Relaxed surfaces of ZrSb2Y2S2Sr2ClK (P4/nmm)

Miller indices refer to the conventional cell with roughly a = 4.3 Å, c = 32.9 Å. A slab's termination, or an adsorbate's site, needn't be the most stable one. Unless it was free, the lattice is the bulk crystal's, which may come from another functional.

A (001) slab (2 Cl, 2 K, 4 S, 4 Sb, 4 Sr, 4 Y and 2 Zr atoms), relaxed in RPBE:
22
Lattice="4.395 0 0 0 4.395 0 0 0 45.9341" pbc="T T F"
Cl 1.099 1.099 7.83
K 3.296 3.296 7.808
S 3.296 3.296 10.997
Sr 1.099 1.099 11.052
Sr 3.296 3.296 13.994
S 1.099 1.099 14.125
Y 1.099 1.099 17.05
Sb 3.296 3.296 17.194
Y 3.296 3.296 20.208
Sb 1.099 1.099 20.759
Zr 3.296 1.099 22.967
Zr 1.099 3.296 22.967
Sb 3.296 3.296 25.175
Y 1.099 1.099 25.726
Sb 1.099 1.099 28.74
Y 3.296 3.296 28.884
S 3.296 3.296 31.809
Sr 1.099 1.099 31.94
S 1.099 1.099 34.937
Sr 3.296 3.296 34.882
K 1.099 1.099 38.126
Cl 3.296 3.296 38.104

A (001) slab with OH added as an adsorbate (4 Cl, 1 H, 4 K, 1 O, 8 S, 8 Sb, 8 Sr, 8 Y and 4 Zr atoms), relaxed in RPBE with the first 24 atoms held:
46
Lattice="4.395 4.395 0 -4.395 4.395 0 0 0 45.9341" pbc="T T F"
Cl 1.099 1.099 6.58
K -1.099 3.296 6.558
K 3.296 3.296 6.558
Cl 1.099 5.494 6.58
S -1.099 3.296 9.747
S 3.296 3.296 9.747
Sr 1.099 1.099 9.802
Sr 1.099 5.494 9.802
Sr -1.099 3.296 12.744
Sr 3.296 3.296 12.744
S 1.099 1.099 12.875
S 1.099 5.494 12.875
Y 1.099 1.099 15.8
Y 1.099 5.494 15.8
Sb -1.099 3.296 15.944
Sb 3.296 3.296 15.944
Y -1.099 3.296 18.958
Y 3.296 3.296 18.958
Sb 1.099 1.099 19.509
Sb 1.099 5.494 19.509
Zr -1.099 1.099 21.717
Zr -3.296 3.296 21.717
Zr 1.099 3.296 21.717
Zr -1.099 5.494 21.717
Sb -1.098 3.296 23.905
Sb -1.098 7.691 23.905
Y 1.099 1.099 24.537
Y 1.099 5.494 24.537
Sb -3.283 5.491 27.565
Sb 1.112 5.489 27.565
Y -1.087 3.293 27.917
Y -1.084 7.688 27.917
S -1.086 3.292 30.562
S -1.08 7.687 30.562
Sr -3.28 5.493 30.999
Sr 1.116 5.485 30.998
S -3.277 5.499 33.853
S 1.118 5.476 33.852
Sr -1.098 3.29 34.369
Sr -1.061 7.686 34.368
Cl -1.202 3.285 37.178
Cl -0.944 7.68 37.175
K 1.125 1.31 38.507
K 1.125 5.249 38.53
O 1.13 3.27 40.134
H 1.131 3.265 41.102

A (001) slab with OH added as an adsorbate (4 Cl, 1 H, 4 K, 1 O, 8 S, 8 Sb, 8 Sr, 8 Y and 4 Zr atoms), relaxed in RPBE with the first 24 atoms held:
46
Lattice="4.395 4.395 0 -4.395 4.395 0 0 0 45.9341" pbc="T T F"
Cl 1.099 1.099 6.58
K -1.099 3.296 6.558
K 3.296 3.296 6.558
Cl 1.099 5.494 6.58
S -1.099 3.296 9.747
S 3.296 3.296 9.747
Sr 1.099 1.099 9.802
Sr 1.099 5.494 9.802
Sr -1.099 3.296 12.744
Sr 3.296 3.296 12.744
S 1.099 1.099 12.875
S 1.099 5.494 12.875
Y 1.099 1.099 15.8
Y 1.099 5.494 15.8
Sb -1.099 3.296 15.944
Sb 3.296 3.296 15.944
Y -1.099 3.296 18.958
Y 3.296 3.296 18.958
Sb 1.099 1.099 19.509
Sb 1.099 5.494 19.509
Zr -1.099 1.099 21.717
Zr -3.296 3.296 21.717
Zr 1.099 3.296 21.717
Zr -1.099 5.494 21.717
Sb -1.099 3.296 23.904
Sb 3.296 3.296 23.905
Y 1.099 1.099 24.544
Y 1.099 5.494 24.541
Sb 1.097 1.097 27.573
Sb 1.096 5.491 27.567
Y -1.102 3.293 27.925
Y 3.294 3.294 27.929
S -1.103 3.292 30.559
S 3.294 3.294 30.573
Sr 1.096 1.096 31.025
Sr 1.094 5.489 31.007
S 1.091 5.486 33.848
S 1.1 1.1 33.886
Sr 3.298 3.298 34.319
Sr -1.112 3.283 34.491
Cl 3.336 3.336 37.077
Cl -1.17 3.225 37.349
K 1.128 1.128 38.214
K 0.669 5.064 39.232
O 2.294 2.294 40.171
H 2.218 2.218 41.136

A (001) slab with O2H added as an adsorbate (4 Cl, 1 H, 4 K, 2 O, 8 S, 8 Sb, 8 Sr, 8 Y and 4 Zr atoms), relaxed in RPBE with the first 24 atoms held:
47
Lattice="4.395 4.395 0 -4.395 4.395 0 0 0 45.9341" pbc="T T F"
Cl 1.099 1.099 6.58
K -1.099 3.296 6.558
K 3.296 3.296 6.558
Cl 1.099 5.494 6.58
S -1.099 3.296 9.747
S 3.296 3.296 9.747
Sr 1.099 1.099 9.802
Sr 1.099 5.494 9.802
Sr -1.099 3.296 12.744
Sr 3.296 3.296 12.744
S 1.099 1.099 12.875
S 1.099 5.494 12.875
Y 1.099 1.099 15.8
Y 1.099 5.494 15.8
Sb -1.099 3.296 15.944
Sb 3.296 3.296 15.944
Y -1.099 3.296 18.958
Y 3.296 3.296 18.958
Sb 1.099 1.099 19.509
Sb 1.099 5.494 19.509
Zr -1.099 1.099 21.717
Zr -3.296 3.296 21.717
Zr 1.099 3.296 21.717
Zr -1.099 5.494 21.717
Sb -1.099 3.296 23.905
Sb 3.296 3.296 23.905
Y 1.099 1.099 24.52
Y 1.099 5.494 24.521
Sb -3.294 5.494 27.553
Sb 1.099 5.494 27.555
Y -1.097 3.295 27.89
Y 3.298 3.297 27.89
S -1.097 3.293 30.555
S 3.298 3.299 30.558
Sr -3.29 5.493 30.948
Sr 1.097 5.494 30.953
S -3.282 5.492 33.811
S 1.089 5.495 33.821
Sr 3.296 3.312 34.23
Sr -1.094 3.278 34.275
Cl -1.078 3.179 37.126
Cl 3.284 3.423 37.055
K 0.957 5.523 38.217
K -3.068 5.48 38.397
O -0.975 5.481 40.032
O -0.352 6.754 40.431
H -0.244 6.612 41.389

A (001) slab (4 Cl, 4 K, 8 S, 8 Sb, 8 Sr, 8 Y and 4 Zr atoms), relaxed in RPBE with the first 24 atoms held:
44
Lattice="4.395 4.395 0 -4.395 4.395 0 0 0 45.9341" pbc="T T F"
Cl 1.099 1.099 6.58
K -1.099 3.296 6.558
K 3.296 3.296 6.558
Cl 1.099 5.494 6.58
S -1.099 3.296 9.747
S 3.296 3.296 9.747
Sr 1.099 1.099 9.802
Sr 1.099 5.494 9.802
Sr -1.099 3.296 12.744
Sr 3.296 3.296 12.744
S 1.099 1.099 12.875
S 1.099 5.494 12.875
Y 1.099 1.099 15.8
Y 1.099 5.494 15.8
Sb -1.099 3.296 15.944
Sb 3.296 3.296 15.944
Y -1.099 3.296 18.958
Y 3.296 3.296 18.958
Sb 1.099 1.099 19.509
Sb 1.099 5.494 19.509
Zr -1.099 1.099 21.717
Zr -3.296 3.296 21.717
Zr 1.099 3.296 21.717
Zr -1.099 5.494 21.717
Sb -1.099 3.297 23.924
Sb 3.296 3.297 23.924
Y 1.098 1.099 24.469
Y 1.098 5.494 24.468
Sb 1.097 1.099 27.481
Sb 1.097 5.494 27.48
Y -1.101 3.297 27.614
Y 3.294 3.297 27.612
S -1.102 3.297 30.544
S 3.293 3.297 30.544
Sr 1.096 1.099 30.676
Sr 1.096 5.495 30.677
Sr -1.102 3.298 33.614
Sr 3.293 3.296 33.613
S 1.094 1.099 33.672
S 1.096 5.495 33.675
Cl -1.097 3.297 36.835
Cl 3.298 3.299 36.842
K 1.101 1.101 36.856
K 1.101 5.496 36.867
